Relaxed structures from a DFT study of these cases:
- (ethylcyclopentadienyl)(pyrrolyl)ruthenium adsorbed on hydroxylated monoclinic ZrO2(-111), with 4.5 bridging OH per nm²
- the reaction O-H* + Ru(EtCp)(NC4H4) → O-Ru(EtCp)* + pyrrole (Ru(EtCp)(NC4H4) = (ethylcyclopentadienyl)(pyrrolyl)ruthenium) on hydroxylated monoclinic ZrO2(-111), with 4.5 bridging OH per nm²
- the reaction O-H* + Ru(EtCp)(NC4H4) → O-Ru(NC4H4)* + EtCpH (Ru(EtCp)(NC4H4) = (ethylcyclopentadienyl)(pyrrolyl)ruthenium) on hydroxylated monoclinic ZrO2(-111), with 4.5 bridging OH per nm²
- the reaction Ru(EtCp)(NC4H4) → Ru(NC4H4)* + EtCp* (Ru(EtCp)(NC4H4) = (ethylcyclopentadienyl)(pyrrolyl)ruthenium) on hydroxylated monoclinic ZrO2(-111), with 4.5 bridging OH per nm²

They can include metastable forms and reference structures, such as a clean host or a free molecule. Learned potentials proposed many of the starting structures, and made any amorphous part.

A slab (C7H20O78RuZr36), relaxed in r2SCAN+rVV10 with the first 45 atoms held:
142
Lattice="11.9703 0 0 -4.9808 11.1149 0 0 0 32.5" pbc="T T F"
H 0.136 2.003 6.001
H 6.455 5.707 6.001
H 0.808 9.414 6
H 7.439 2.71 6.131
H 1.79 6.416 6.131
H -3.862 10.115 6.135
O -0.314 2.757 6.399
O 6.005 6.461 6.4
O 0.357 10.167 6.4
O 7.946 3.331 6.665
O 2.297 7.037 6.664
O -3.355 10.739 6.665
O 10.665 0.424 7.316
O 5.014 4.129 7.315
O -0.636 7.834 7.316
O 4.15 0.677 7.63
O 8.146 0.699 7.563
Zr 9.684 2.355 7.648
O -1.501 4.382 7.631
O 2.496 4.404 7.561
Zr 4.033 6.059 7.648
O -3.154 8.109 7.562
O 4.819 8.087 7.63
Zr -1.617 9.764 7.648
Zr 3.741 2.632 8.046
Zr -1.91 6.337 8.046
Zr 4.411 10.042 8.046
Zr 6.226 0.108 8.101
Zr 0.575 3.813 8.1
Zr 6.894 7.518 8.101
O 1.75 2.014 8.175
O 8.07 5.719 8.178
O 2.42 9.424 8.178
Zr 0.501 0.4 8.405
Zr 6.821 4.106 8.405
Zr 1.17 7.811 8.405
O 5.89 2.14 8.743
O 0.24 5.845 8.743
O 6.559 9.55 8.743
O -0.659 2.231 9.026
O 5.661 5.936 9.027
O 0.01 9.641 9.027
O 8.57 3.07 9.241
O 2.919 6.775 9.241
O -2.731 10.48 9.241
O 3.792 3.018 9.979
O -1.857 6.713 9.993
O 4.471 10.435 9.994
O 6.683 0.176 10.31
O 1.031 3.901 10.303
O 7.356 7.602 10.33
O 0.243 0.31 10.541
O 6.565 4.029 10.542
O 0.915 7.728 10.548
Zr 5.567 2.024 10.837
Zr -0.094 5.734 10.845
Zr 6.22 9.447 10.865
O 4.248 0.461 11.029
O -1.41 4.17 11.025
O 4.915 7.878 11.017
Zr -0.271 2.331 11.126
Zr 6.042 6.043 11.173
Zr 0.394 9.748 11.17
Zr 8.61 3.545 11.28
Zr 2.968 7.265 11.259
Zr -2.677 10.956 11.258
O 4.091 5.44 11.416
O -1.564 9.128 11.413
O 9.763 1.735 11.451
Zr 8.435 0.168 11.603
Zr 2.775 3.871 11.571
Zr -2.879 7.563 11.596
O 1.786 1.867 11.869
O 8.1 5.562 11.914
O 2.46 9.294 11.898
O 7.3 1.987 12.046
O 1.65 5.701 12.104
O -3.998 9.404 12.128
O 4.539 2.913 12.416
O -1.105 6.59 12.454
O 5.223 10.313 12.47
O -0.164 2.895 13.129
O 6.104 6.547 13.195
O 0.437 10.194 13.196
O 3.333 7.354 13.394
O -2.32 11.068 13.401
O 8.951 3.636 13.481
O 8.139 0.079 13.722
O 2.451 3.752 13.679
O -3.205 7.445 13.706
Zr 1.55 1.777 14.017
Zr 2.188 9.196 14.03
Zr 7.838 5.483 14.061
O 0.271 0.19 14.328
O 6.56 3.891 14.348
Zr 2.149 5.799 14.329
O 0.946 7.596 14.326
Zr -3.538 9.487 14.339
Zr 7.677 2.073 14.416
Zr 4.561 3.249 14.359
Zr -1.058 6.975 14.392
Zr 5.271 10.668 14.453
O 5.713 1.445 14.68
Zr -1.202 3.633 14.651
O 0.204 5.205 14.78
O 4.184 5.222 14.799
Zr 4.976 7.252 14.776
O -1.466 8.919 14.794
O 6.498 8.901 14.818
Zr -0.688 10.954 14.783
O 9.904 1.636 14.91
O 3.285 1.764 15.138
O -2.312 5.429 15.138
O 3.992 9.148 15.105
O 0.398 2.608 15.719
O 6.685 6.301 15.774
O 1.093 10.04 15.769
O 3.022 6.84 16.047
O -2.626 10.535 16.048
H -0.041 1.888 16.2
H 1.62 10.705 16.231
O 7.992 2.344 16.343
H 1.944 0.201 16.434
H 6.477 5.561 16.357
H 2.55 7.592 16.422
Ru 9.457 1.182 16.876
H 6.207 9.86 17.113
H 3.589 9.726 17.739
C 5.642 10.611 17.65
H 9.971 4.052 17.918
C 4.255 10.527 18.025
H 0.173 1.075 18.104
C 11.124 0.717 18.175
H -0.323 3.592 18.261
C -1.285 3.836 18.717
C 8.909 0.538 18.844
C 10.061 1.378 18.903
H 7.947 0.757 19.282
H -1.156 4.746 19.305
C 10.168 2.699 19.599
H 9.186 2.962 19.999
H -1.135 2.574 20.46

A slab (C4H15NO78RuZr36), relaxed in r2SCAN+rVV10 with the first 45 atoms held:
135
Lattice="11.9703 0 0 -4.9808 11.1149 0 0 0 32.5" pbc="T T F"
H 0.136 2.003 6.001
H 6.455 5.707 6.001
H 0.808 9.414 6
H 7.439 2.71 6.131
H 1.79 6.416 6.131
H -3.862 10.115 6.135
O -0.314 2.757 6.399
O 6.005 6.461 6.4
O 0.357 10.167 6.4
O 7.946 3.331 6.665
O 2.297 7.037 6.664
O -3.355 10.739 6.665
O 10.665 0.424 7.316
O 5.014 4.129 7.315
O -0.636 7.834 7.316
O 4.15 0.677 7.63
O 8.146 0.699 7.563
Zr 9.684 2.355 7.648
O -1.501 4.382 7.631
O 2.496 4.404 7.561
Zr 4.033 6.059 7.648
O -3.154 8.109 7.562
O 4.819 8.087 7.63
Zr -1.617 9.764 7.648
Zr 3.741 2.632 8.046
Zr -1.91 6.337 8.046
Zr 4.411 10.042 8.046
Zr 6.226 0.108 8.101
Zr 0.575 3.813 8.1
Zr 6.894 7.518 8.101
O 1.75 2.014 8.175
O 8.07 5.719 8.178
O 2.42 9.424 8.178
Zr 0.501 0.4 8.405
Zr 6.821 4.106 8.405
Zr 1.17 7.811 8.405
O 5.89 2.14 8.743
O 0.24 5.845 8.743
O 6.559 9.55 8.743
O -0.659 2.231 9.026
O 5.661 5.936 9.027
O 0.01 9.641 9.027
O 8.57 3.07 9.241
O 2.919 6.775 9.241
O -2.731 10.48 9.24
O 3.795 3.013 9.98
O -1.858 6.713 9.995
O 4.472 10.438 9.997
O 6.688 0.184 10.314
O 1.03 3.9 10.3
O 7.354 7.605 10.336
O 0.245 0.311 10.541
O 6.565 4.024 10.542
O 0.913 7.727 10.548
Zr 5.57 2.023 10.842
Zr -0.097 5.733 10.845
Zr 6.21 9.457 10.884
O 4.251 0.462 11.03
O -1.411 4.169 11.023
O 4.914 7.879 11.018
Zr -0.267 2.328 11.121
Zr 6.041 6.045 11.166
Zr 0.396 9.75 11.168
Zr 8.61 3.546 11.277
Zr 2.967 7.266 11.256
Zr -2.674 10.952 11.253
O 9.763 1.739 11.447
O 4.087 5.442 11.404
O -1.563 9.125 11.411
Zr 8.451 0.162 11.611
Zr 2.779 3.871 11.57
Zr -2.881 7.561 11.601
O 1.797 1.864 11.861
O 8.094 5.565 11.91
O 2.46 9.299 11.891
O 7.301 1.983 12.079
O 1.646 5.696 12.101
O -3.996 9.407 12.13
O 4.549 2.932 12.417
O -1.114 6.572 12.462
O 5.223 10.317 12.492
O -0.143 2.903 13.117
O 6.087 6.523 13.195
O 0.429 10.182 13.192
O 3.326 7.357 13.381
O -2.309 11.073 13.398
O 8.924 3.646 13.463
O 8.131 0.078 13.737
O 2.453 3.75 13.679
O -3.216 7.444 13.713
Zr 1.567 1.767 14.003
Zr 2.18 9.186 14.018
Zr 7.824 5.476 14.058
O 0.251 0.222 14.283
Zr 2.141 5.8 14.308
O 0.931 7.589 14.286
Zr -3.559 9.498 14.331
Zr 7.697 2.046 14.399
Zr 4.577 3.255 14.365
O 6.58 3.869 14.393
Zr -1.062 6.967 14.4
Zr 5.251 10.739 14.517
O 5.713 1.429 14.608
Zr -1.227 3.586 14.619
O 4.179 5.238 14.782
Zr 4.971 7.261 14.768
O -1.479 8.911 14.805
Zr -0.686 10.952 14.779
O 9.859 1.716 14.867
O 0.217 5.209 14.854
O 6.501 8.924 14.85
O -2.326 5.405 15.135
O 3.984 9.148 15.068
O 3.293 1.78 15.15
O 0.437 2.621 15.734
O 6.69 6.318 15.766
O 1.077 10.013 15.76
O 2.986 6.851 16.037
O -2.662 10.549 16.03
H 0.964 3.313 16.15
H 7.199 6.926 16.311
H 1.617 10.634 16.275
H 1.878 0.198 16.418
H 2.475 7.586 16.395
O 7.675 2.079 16.472
N 5.226 10.859 16.957
H -0.567 1.498 17.293
H 3.879 9.248 17.42
Ru 8.653 0.98 17.552
C 10.71 0.793 17.731
C 4.382 10.12 17.801
C 10.2 0.696 19.061
C 4.383 10.672 19.103
H 10.394 1.391 19.862
H 3.799 10.323 19.938

A slab (C4H15NO78RuZr36), relaxed in r2SCAN+rVV10 with the first 45 atoms held:
135
Lattice="11.9703 0 0 -4.9808 11.1149 0 0 0 32.5" pbc="T T F"
H 0.136 2.003 6.001
H 6.455 5.707 6.001
H 0.808 9.414 6
H 7.439 2.71 6.131
H 1.79 6.416 6.131
H -3.862 10.115 6.135
O -0.314 2.757 6.399
O 6.005 6.461 6.4
O 0.357 10.167 6.4
O 7.946 3.331 6.665
O 2.297 7.037 6.664
O -3.355 10.739 6.665
O 10.665 0.424 7.316
O 5.014 4.129 7.315
O -0.636 7.834 7.316
O 4.15 0.677 7.63
O 8.146 0.699 7.563
Zr 9.684 2.355 7.648
O -1.501 4.382 7.631
O 2.496 4.404 7.561
Zr 4.033 6.059 7.648
O -3.154 8.109 7.562
O 4.819 8.087 7.63
Zr -1.617 9.764 7.648
Zr 3.741 2.632 8.046
Zr -1.91 6.337 8.046
Zr 4.411 10.042 8.046
Zr 6.226 0.108 8.101
Zr 0.575 3.813 8.1
Zr 6.894 7.518 8.101
O 1.75 2.014 8.175
O 8.07 5.719 8.178
O 2.42 9.424 8.178
Zr 0.501 0.4 8.405
Zr 6.821 4.106 8.405
Zr 1.17 7.811 8.405
O 5.89 2.14 8.743
O 0.24 5.845 8.743
O 6.559 9.55 8.743
O -0.659 2.231 9.026
O 5.661 5.936 9.027
O 0.01 9.641 9.027
O 8.57 3.07 9.241
O 2.919 6.775 9.241
O -2.731 10.48 9.24
O 3.793 3.015 9.977
O -1.855 6.714 9.992
O 4.471 10.434 10.002
O 6.687 0.179 10.314
O 1.03 3.9 10.302
O 7.354 7.606 10.335
O 0.242 0.311 10.541
O 6.563 4.025 10.542
O 0.916 7.73 10.547
Zr 5.57 2.021 10.838
Zr -0.094 5.734 10.842
Zr 6.211 9.455 10.884
O 4.248 0.461 11.021
O -1.407 4.168 11.026
O 4.915 7.878 11.021
Zr -0.273 2.33 11.126
Zr 6.043 6.041 11.169
Zr 0.397 9.752 11.169
Zr 8.611 3.545 11.277
Zr 2.969 7.267 11.256
Zr -2.674 10.955 11.251
O 9.763 1.736 11.447
O 4.088 5.438 11.409
O -1.561 9.127 11.412
Zr 8.45 0.163 11.623
Zr 2.776 3.869 11.565
Zr -2.879 7.563 11.593
O 1.78 1.867 11.867
O 8.103 5.564 11.903
O 2.46 9.298 11.897
O 7.304 1.983 12.054
O 1.647 5.701 12.099
O -3.992 9.41 12.126
O 4.524 2.901 12.413
O -1.106 6.579 12.454
O 5.23 10.318 12.505
O -0.181 2.874 13.144
O 6.093 6.518 13.192
O 0.435 10.201 13.194
O 3.33 7.359 13.383
O -2.314 11.073 13.396
O 8.955 3.645 13.472
O 8.14 0.08 13.746
O 2.44 3.755 13.675
O -3.203 7.442 13.7
Zr 1.547 1.769 14.007
Zr 2.186 9.199 14.021
Zr 7.832 5.473 14.05
O 0.266 0.2 14.34
O 6.545 3.889 14.267
Zr 2.146 5.808 14.304
O 0.938 7.601 14.299
Zr -3.54 9.491 14.322
Zr 7.657 2.083 14.39
Zr 4.553 3.258 14.355
Zr -1.059 6.977 14.388
Zr 5.285 10.651 14.536
O 5.698 1.449 14.67
Zr -1.215 3.63 14.658
O 0.209 5.216 14.834
O 4.174 5.232 14.772
Zr 4.978 7.241 14.771
O -1.468 8.916 14.791
O 6.508 8.874 14.763
Zr -0.693 10.958 14.783
O 9.87 1.69 14.93
O 3.269 1.779 15.149
O -2.319 5.432 15.141
O 3.989 9.118 15.096
O 0.447 2.639 15.733
O 6.692 6.281 15.756
O 1.091 10.042 15.768
O 2.987 6.822 16.041
O -2.623 10.533 16.036
H 0.987 3.293 16.189
H 1.611 10.725 16.214
O 7.9 2.368 16.347
H 1.926 0.195 16.406
H 7.197 6.797 16.391
H 2.498 7.565 16.412
Ru 9.336 1.199 16.842
N 5.543 10.593 17.147
H 3.628 9.641 17.388
H 0.103 0.918 17.522
C 4.268 10.439 17.729
C 11.101 0.548 17.804
C 9.042 0.252 18.794
C 10.203 1.066 18.796
H 8.18 0.32 19.436
H 10.391 1.928 19.419

A slab (C11H25NO78RuZr36), relaxed in r2SCAN+rVV10 with the first 45 atoms held:
152
Lattice="11.9703 0 0 -4.9808 11.1149 0 0 0 32.5" pbc="T T F"
H 0.136 2.003 6.001
H 6.455 5.707 6.001
H 0.808 9.414 6
H 7.439 2.711 6.131
H 1.79 6.416 6.131
H -3.862 10.115 6.135
O -0.314 2.757 6.399
O 6.005 6.461 6.4
O 0.357 10.167 6.4
O 7.946 3.331 6.665
O 2.297 7.037 6.664
O -3.355 10.739 6.665
O 10.665 0.424 7.316
O 5.014 4.129 7.315
O -0.636 7.834 7.316
O 4.149 0.677 7.63
O 8.146 0.699 7.563
Zr 9.684 2.355 7.648
O -1.501 4.382 7.631
O 2.496 4.404 7.561
Zr 4.033 6.059 7.648
O -3.155 8.109 7.562
O 4.819 8.087 7.63
Zr -1.617 9.764 7.648
Zr 3.741 2.632 8.046
Zr -1.91 6.337 8.046
Zr 4.411 10.042 8.046
Zr 6.226 0.108 8.101
Zr 0.575 3.813 8.1
Zr 6.894 7.518 8.101
O 1.751 2.014 8.175
O 8.07 5.719 8.178
O 2.42 9.424 8.178
Zr 0.501 0.4 8.405
Zr 6.821 4.106 8.405
Zr 1.17 7.811 8.405
O 5.89 2.14 8.743
O 0.24 5.845 8.743
O 6.559 9.55 8.743
O -0.659 2.231 9.026
O 5.661 5.936 9.027
O 0.01 9.641 9.027
O 8.57 3.07 9.241
O 2.919 6.775 9.241
O -2.731 10.48 9.241
O 3.79 3.003 9.982
O -1.861 6.703 9.99
O 4.473 10.42 9.999
O 6.69 0.189 10.317
O 1.024 3.9 10.306
O 7.352 7.599 10.336
O 0.241 0.315 10.543
O 6.569 4.019 10.543
O 0.913 7.724 10.546
Zr 5.56 2.027 10.84
Zr -0.091 5.734 10.841
Zr 6.219 9.45 10.878
O 4.251 0.468 11.036
O -1.409 4.167 11.044
O 4.922 7.876 11.049
Zr -0.273 2.333 11.152
Zr 6.039 6.037 11.175
Zr 0.395 9.744 11.163
Zr 8.619 3.545 11.273
Zr 2.968 7.258 11.263
Zr -2.679 10.964 11.251
O 9.746 1.733 11.439
O 4.081 5.439 11.383
O -1.568 9.132 11.397
Zr 8.448 0.146 11.601
Zr 2.773 3.875 11.573
Zr -2.878 7.563 11.591
O 1.782 1.877 11.867
O 8.099 5.55 11.916
O 2.465 9.285 11.889
O 7.295 1.984 12.103
O 1.643 5.695 12.107
O -3.992 9.411 12.115
O 4.564 2.968 12.41
O -1.105 6.601 12.436
O 5.24 10.331 12.491
O -0.212 2.829 13.177
O 6.067 6.435 13.214
O 0.428 10.155 13.173
O 3.318 7.33 13.393
O -2.33 11.077 13.388
O 8.928 3.622 13.49
O 8.146 0.055 13.709
O 2.443 3.745 13.673
O -3.228 7.44 13.688
Zr 1.537 1.773 14.022
Zr 2.173 9.171 14.023
Zr 7.813 5.463 14.062
O 0.252 0.187 14.327
Zr 7.679 2.026 14.318
Zr 2.135 5.788 14.341
O 0.937 7.581 14.331
Zr -3.553 9.494 14.305
Zr 4.554 3.245 14.365
Zr -1.067 6.97 14.371
O 5.686 1.431 14.527
O 6.598 3.838 14.546
Zr 5.253 10.664 14.504
Zr -1.25 3.609 14.739
O 6.493 8.872 14.728
O 0.183 5.2 14.797
O 4.174 5.214 14.799
Zr 4.957 7.24 14.803
O -1.481 8.911 14.762
Zr -0.69 10.943 14.758
O 9.793 1.654 14.996
O 3.298 1.767 15.148
O -2.337 5.459 15.115
O 3.99 9.13 15.06
O 0.471 2.616 15.711
O 1.093 10.072 15.728
O 6.72 6.34 15.79
O 3.032 6.844 16.044
O -2.603 10.534 16.027
H 1.672 10.765 16.098
H 7.19 7.054 16.237
H 2.008 0.21 16.434
O 7.576 1.374 16.363
H 0.111 2.013 16.373
H 2.627 7.616 16.458
H 6.82 1.759 16.817
H 11.925 -0.001 16.963
Ru 9.415 2.154 17.074
H -0.778 4.554 17.107
H 6.267 3.686 17.162
N 9.803 0.066 17.257
H 8.521 4.979 17.26
C 6.067 10.591 17.312
C -1.495 3.948 17.652
C 9.069 4.202 17.767
C 5.987 9.359 17.943
C 3.96 10.317 17.878
H 2.91 10.551 17.955
H 6.812 8.687 18.134
C 6.125 3.894 18.228
H 6.268 4.97 18.332
C 4.634 9.186 18.308
C -1.142 2.865 18.518
H 5.092 3.668 18.497
H -0.148 2.486 18.7
C 8.536 3.249 18.698
H 4.199 8.337 18.812
H 6.842 2.048 19.132
C 7.101 3.113 19.106
C 9.615 2.438 19.164
H 9.521 1.598 19.836
H 7.006 3.458 20.141
